Relaxed crystal structures

ZrMo7N8 (P3m1), relaxed in r2SCAN:
{"group": "P3m1", "cell": {"a": 5.799, "c": 5.663}, "sites": [["Zr", "1a", 0, 0, 0], ["Mo", "1a", 0, 0, 0.5009], ["Mo", "3d", 0.4863, 0.5137, 0.0029], ["Mo", "3d", 0.515, 0.485, 0.5029], ["N", "1b", "1/3", "2/3", 0.2766], ["N", "3d", 0.8293, 0.1707, 0.2494], ["N", "1c", "2/3", "1/3", 0.778], ["N", "3d", 0.1695, 0.8305, 0.7387]]}

Mo8N7 (P-6m2), no spin, relaxed in r2SCAN:
{"group": "P-6m2", "cell": {"a": 5.648, "c": 5.712}, "sites": [["Mo", "2g", 0, 0, 0.2521], ["Mo", "6n", 0.4984, 0.5016, 0.2481], ["N", "1c", "1/3", "2/3", 0], ["N", "3j", 0.8325, 0.1675, 0], ["N", "3k", 0.1663, 0.8337, 0.5]]}

Zr5Nb3N8 (Im-3m), relaxed in r2SCAN:
{"group": "Im-3m", "cell": {"a": 9.039}, "sites": [["Nb", "12e", 0.2485, 0, 0], ["Zr", "8c", 0.25, 0.25, 0.25], ["Zr", "12d", 0.25, 0, 0.5], ["N", "2a", 0, 0, 0], ["N", "6b", 0, 0.5, 0.5], ["N", "24h", 0, 0.25, 0.25]]}

Zr5Nb3N8 (Im-3m), relaxed in PBEsol:
{"group": "Im-3m", "cell": {"a": 8.971}, "sites": [["Nb", "12e", 0.2486, 0, 0], ["Zr", "8c", 0.25, 0.25, 0.25], ["Zr", "12d", 0.25, 0, 0.5], ["N", "2a", 0, 0, 0], ["N", "6b", 0, 0.5, 0.5], ["N", "24h", 0, 0.2489, 0.2489]]}

Hf3Zr2Nb3N8 (Im-3m), relaxed in r2SCAN:
{"group": "Im-3m", "cell": {"a": 9.002}, "sites": [["Nb", "12e", 0.2481, 0, 0], ["Zr", "8c", 0.25, 0.25, 0.25], ["Hf", "12d", 0.25, 0, 0.5], ["N", "2a", 0, 0, 0], ["N", "6b", 0, 0.5, 0.5], ["N", "24h", 0, 0.2534, 0.2534]]}

Hf2Zr3Nb3N8 (Im-3m), relaxed in r2SCAN:
{"group": "Im-3m", "cell": {"a": 9.011}, "sites": [["Nb", "12e", 0.2488, 0, 0], ["Hf", "8c", 0.25, 0.25, 0.25], ["Zr", "12d", 0.25, 0, 0.5], ["N", "2a", 0, 0, 0], ["N", "6b", 0, 0.5, 0.5], ["N", "24h", 0, 0.2499, 0.2499]]}

Hf8Zr13Nb6N27 (Fm-3m), relaxed in r2SCAN:
{"group": "Fm-3m", "cell": {"a": 13.593}, "sites": [["Nb", "24e", 0.1638, 0, 0], ["Zr", "4b", 0.5, 0.5, 0.5], ["Hf", "32f", 0.1628, 0.1628, 0.1628], ["Zr", "48i", 0.5, 0.1652, 0.1652], ["N", "4a", 0, 0, 0], ["N", "48h", 0, 0.1667, 0.1667], ["N", "24e", 0.3311, 0, 0], ["N", "32f", 0.3303, 0.3303, 0.3303]]}

Zr7Nb2N9 (Fm-3m), no spin, relaxed in r2SCAN:
{"group": "Fm-3m", "cell": {"a": 13.642}, "sites": [["Zr", "4a", 0, 0, 0], ["Zr", "32f", 0.3364, 0.3364, 0.3364], ["Zr", "48h", 0, 0.166, 0.166], ["Nb", "24e", 0.3365, 0, 0], ["N", "4b", 0.5, 0.5, 0.5], ["N", "24e", 0.1689, 0, 0], ["N", "32f", 0.1676, 0.1676, 0.1676], ["N", "48i", 0.5, 0.1662, 0.1662]]}

Hf3Zr2Nb3N8 (Cmme), relaxed in r2SCAN:
{"group": "Cmme", "cell": {"a": 8.985, "b": 12.704, "c": 12.815}, "sites": [["Hf", "4a", 0.25, 0, 0], ["Hf", "4b", 0.25, 0, 0.5], ["Hf", "8m", 0, 0.1243, 0.1243], ["Hf", "8m", 0, 0.1258, 0.3731], ["Zr", "4e", 0.25, 0.25, 0], ["Zr", "4f", 0.25, 0.25, 0.5], ["Zr", "8l", 0.25, 0, 0.2483], ["Nb", "8m", 0, 0.1173, 0.8803], ["Nb", "8m", 0, 0.1403, 0.6285], ["Nb", "8n", 0.2485, 0.25, 0.7462], ["N", "4c", 0, 0, 0], ["N", "4d", 0, 0, 0.5], ["N", "4g", 0, 0.25, 0.0026], ["N", "4g", 0, 0.25, 0.2476], ["N", "4g", 0, 0.25, 0.4919], ["N", "4g", 0, 0.25, 0.7643], ["N", "8m", 0, 0.0011, 0.2535], ["N", "16o", 0.2463, 0.1245, 0.1234], ["N", "16o", 0.2492, 0.1211, 0.3778]]}

ScHf8Zr12Nb6N27 (Fm-3m), relaxed in r2SCAN:
{"group": "Fm-3m", "cell": {"a": 13.583}, "sites": [["Nb", "24e", 0.164, 0, 0], ["Sc", "4b", 0.5, 0.5, 0.5], ["Hf", "32f", 0.1628, 0.1628, 0.1628], ["Zr", "48i", 0.5, 0.1652, 0.1652], ["N", "4a", 0, 0, 0], ["N", "48h", 0, 0.1666, 0.1666], ["N", "24e", 0.3338, 0, 0], ["N", "32f", 0.3303, 0.3303, 0.3303]]}

CaHf8Zr12Nb6N27 (Fm-3m), relaxed in r2SCAN:
{"group": "Fm-3m", "cell": {"a": 13.608}, "sites": [["Nb", "24e", 0.1623, 0, 0], ["Ca", "4b", 0.5, 0.5, 0.5], ["Hf", "32f", 0.163, 0.163, 0.163], ["Zr", "48i", 0.5, 0.1656, 0.1656], ["N", "4a", 0, 0, 0], ["N", "48h", 0, 0.1664, 0.1664], ["N", "24e", 0.3269, 0, 0], ["N", "32f", 0.3305, 0.3305, 0.3305]]}

CaZr20Nb6N27 (Fm-3m), relaxed in PBEsol:
{"group": "Fm-3m", "cell": {"a": 13.556}, "sites": [["Nb", "24e", 0.1622, 0, 0], ["Ca", "4b", 0.5, 0.5, 0.5], ["Zr", "32f", 0.1646, 0.1646, 0.1646], ["Zr", "48i", 0.5, 0.1672, 0.1672], ["N", "4a", 0, 0, 0], ["N", "48h", 0, 0.1649, 0.1649], ["N", "24e", 0.3263, 0, 0], ["N", "32f", 0.3331, 0.3331, 0.3331]]}

CaHf8Zr12Nb6N27 (Fm-3m), relaxed in PBEsol:
{"group": "Fm-3m", "cell": {"a": 13.512}, "sites": [["Nb", "24e", 0.1626, 0, 0], ["Ca", "4b", 0.5, 0.5, 0.5], ["Hf", "32f", 0.1638, 0.1638, 0.1638], ["Zr", "48i", 0.5, 0.1664, 0.1664], ["N", "4a", 0, 0, 0], ["N", "48h", 0, 0.1653, 0.1653], ["N", "24e", 0.3268, 0, 0], ["N", "32f", 0.331, 0.331, 0.331]]}

CaZr20Nb6N27 (Fm-3m), relaxed in r2SCAN:
{"group": "Fm-3m", "cell": {"a": 13.658}, "sites": [["Nb", "24e", 0.162, 0, 0], ["Ca", "4b", 0.5, 0.5, 0.5], ["Zr", "32f", 0.1639, 0.1639, 0.1639], ["Zr", "48i", 0.5, 0.1667, 0.1667], ["N", "4a", 0, 0, 0], ["N", "48h", 0, 0.1657, 0.1657], ["N", "24e", 0.3266, 0, 0], ["N", "32f", 0.3329, 0.3329, 0.3329]]}

CaZr20Nb6N27 (C2/m), relaxed in r2SCAN:
{"group": "C2/m", "cell": {"a": 5.494, "b": 9.514, "c": 24.397, "beta": 94.33}, "sites": [["Ca", "2a", 0, 0, 0], ["Zr", "4g", 0, 0.3334, 0], ["N", "4i", 0.3622, 0, 0.0562], ["N", "8j", 0.8468, 0.172, 0.0562], ["Nb", "4i", 0.705, 0, 0.1104], ["Nb", "8j", 0.2021, 0.1658, 0.1104], ["N", "4i", 0.3886, 0, 0.165], ["N", "8j", 0.3875, 0.3329, 0.165], ["Zr", "4i", 0.074, 0, 0.2229], ["Zr", "8j", 0.0738, 0.3334, 0.2224], ["N", "4i", 0.7575, 0, 0.2733], ["N", "8j", 0.7579, 0.3331, 0.2733], ["Zr", "4i", 0.4442, 0, 0.3317], ["Zr", "8j", 0.4441, 0.3333, 0.3317], ["N", "4i", 0.7967, 0, 0.3896], ["N", "8j", 0.7967, 0.3334, 0.3896], ["Zr", "4i", 0.1486, 0, 0.4453], ["Zr", "8j", 0.1484, 0.3336, 0.4453], ["N", "2d", 0, 0.5, 0.5], ["N", "4h", 0, 0.1665, 0.5]]}

CaZr20Nb6N27 (R-3m), relaxed in r2SCAN:
{"group": "R-3m", "cell": {"a": 9.675, "c": 23.575}, "sites": [["Ca", "3a", 0, 0, 0], ["Nb", "18f", 0.3406, 0, 0], ["Zr", "6c", 0, 0, 0.3332], ["Zr", "18h", 0.2223, 0.7777, 0.1098], ["Zr", "18h", 0.555, 0.445, 0.1098], ["Zr", "18h", 0.8881, 0.1119, 0.1089], ["N", "3b", 0, 0, 0.5], ["N", "18g", 0.3335, 0, 0.5], ["N", "6c", 0, 0, 0.1659], ["N", "18h", 0.1148, 0.8852, 0.0557], ["N", "18h", 0.4434, 0.5566, 0.056], ["N", "18h", 0.7778, 0.2222, 0.0546]]}
